Crystal record: V2Pd (Fmmm)

This crystal was built from V2Pd (P4/nmm; itself a constructed crystal) by relaxing it anew from a structure of space group Fmmm.

Our DFT code relaxed the cell in r2SCAN, with our DFT code's soft PAW datasets, plane waves to 500 eV, Gaussian smearing of 0.1 eV. A copy was also relaxed with PBEsol (our DFT code).

Computing times, on virtual CPUs of a shared AMD EPYC server
Method | k-points | One run
r2SCAN (our DFT code) | 15×15×15 | 72 s on 1 CPU
PBEsol (our DFT code) | 15×15×15 | 44 s on 1 CPU
rSCAN (Quantum ESPRESSO) | 15×15×15 | not given
SCAN+rVV10 (VASP) | 15×15×15 | not given
HSE06 (our DFT code) | 12×12×12 | 34 s on 6 CPUs
One run is the wall time to compute the 3-atom cell from scratch, at fixed geometry with those k-points, plus any analysis of its bands, orbitals and charges, which differs between methods.

The plasma energy is the unscreened one, from the bands' slopes on the Fermi surface, which was sampled on a fine grid of its own, and not on the k-mesh. It is not the plasmon's energy, which is shifted by transitions between bands. Among metals that have been measured, Drude fits to optical data mostly come within 10% of such values for simple and noble metals. They are up to about 40% lower for transition metals and their compounds, and lower still for strongly correlated ones. The mean over directions is a root mean square. The resistivity is only the part that phonons cause in a perfect, ordered crystal, by the Boltzmann equation with harmonic phonons and no thermal expansion. In tests, half of 74 compounds measured 1.1 to 2 times r2SCAN's value, or 1.2 to 2.1 times PBEsol's, in part from their defects. A quarter measured more, carbides often several times as much, and a few about a third less than was computed. With a mean free path under about 3 nm a real metal's resistivity begins to saturate. That is left out, and may be why PBEsol puts titanium's and vanadium's about 25% high. Vanadium's is 60% high in r2SCAN, which makes its coupling too strong. The mean over directions is the inverse of the mean conductivity, and is near a polycrystal's value.

The crystal is orthorhombic (Fmmm). Its primitive cell in extended XYZ format, in Å:
3
Lattice="1.6421 2.0608 0 -1.6421 2.0608 0 1.6421 0 6.0919" pbc="T T T"
V 1.642 2.061 4.014
V 0 2.061 2.078
Pd 0 0 0

At 0 K, r2SCAN finds no imaginary vibration in a supercell of 375 atoms. In r2SCAN another structure, of space group P4/nmm, lies 38 meV/atom lower.

Property | Method and value
Formation energy (eV/atom) | r2SCAN gives −0.161, PBEsol gives −0.162
Volume per atom (Å³) | r2SCAN gives 13.74, PBEsol gives 13.48
Resistivity from phonons at 300 K (mean over directions), in μΩ cm | r2SCAN gives 33.3, PBEsol gives 31.8
Drude plasma energy (mean over directions), in eV | r2SCAN gives 5.14, PBEsol gives 4.98

It has no band gap in r2SCAN, and the states at the Fermi level are mainly V d. It has none in HSE06 either.